Relaxed point defects in TaRbN2 (Pna21)

Each is one defect in a periodic cell, named by the atoms that it adds and removes. Nearby atoms may have rearranged, and its site needn't be the most stable one. Unless it was free, the lattice is the bulk crystal's, which may come from another functional.

One interstitial He atom (HeN32Rb16Ta16), relaxed in r2SCAN with the lattice free:
65
Lattice="-6.1157 -8.4612 -6.1097 -0.0108 16.9247 0.0075 0.0333 -0.0054 -12.2452" pbc="T T T"
N -6.034 0.384 -16.619
N -5.97 -8.174 -16.481
N -5.126 -2.455 -15.507
N -5.003 5.878 -15.457
Rb -3.277 1.04 -15.428
Ta -3.157 5.298 -15.384
Rb -3.276 9.522 -15.285
Ta -3.364 -3.174 -15.186
N -2.803 4.568 -13.634
N -3.345 -3.918 -13.409
N -4.091 1.826 -12.597
N -1.113 10.96 -12.533
N -0.967 2.391 -12.414
Rb -5.49 5.109 -12.431
Rb -5.985 -3.153 -12.277
Rb -2.792 -1.04 -12.254
Ta -2.718 3.165 -12.308
Rb -2.783 7.431 -12.339
N -4.145 10.119 -12.306
Ta -5.937 -7.478 -12.184
Ta -5.86 1.128 -12.246
Ta -2.903 11.595 -12.165
N -2.95 3.961 -10.566
N -5.883 0.379 -10.469
N -2.966 12.271 -10.361
N -5.115 5.96 -9.48
N -2.068 6.811 -9.455
N -5.058 -2.498 -9.417
N -1.967 -1.796 -9.355
Rb -3.21 1.087 -9.284
Rb -0.22 3.195 -9.252
Ta -3.3 5.335 -9.249
Ta -0.267 7.461 -9.205
Rb -3.409 9.501 -9.177
Rb -0.258 11.596 -9.23
Ta -3.283 -3.204 -9.133
Ta -0.174 15.776 -9.106
N -3.1 4.591 -7.482
N -0.142 8.21 -7.432
N -3.214 -3.892 -7.334
N -6.053 8.036 -7.319
N -0.013 16.432 -7.301
N -1.088 2.388 -6.496
N -4.182 1.8 -6.423
Rb -2.925 -0.958 -6.25
Rb -5.905 -3.161 -6.161
Ta -5.956 1.093 -6.165
Ta -2.829 3.165 -6.211
Rb -2.822 7.425 -6.248
N -4.054 10.162 -6.23
N -1.024 11.041 -6.231
Rb -5.859 5.22 -6.138
Ta -5.819 -7.475 -6.028
Ta -2.847 11.657 -6.019
He -1.451 14.198 -5.304
N -2.91 3.904 -4.434
N -0.127 0.37 -4.266
N -3.069 12.361 -4.233
N -1.992 6.793 -3.453
Rb -0.241 3.174 -3.062
Ta -0.196 7.424 -3.115
Rb -0.271 11.682 -3.139
N -2.077 -1.755 -3.019
Ta -0.277 15.836 -2.991
N -0.119 8.112 -1.313
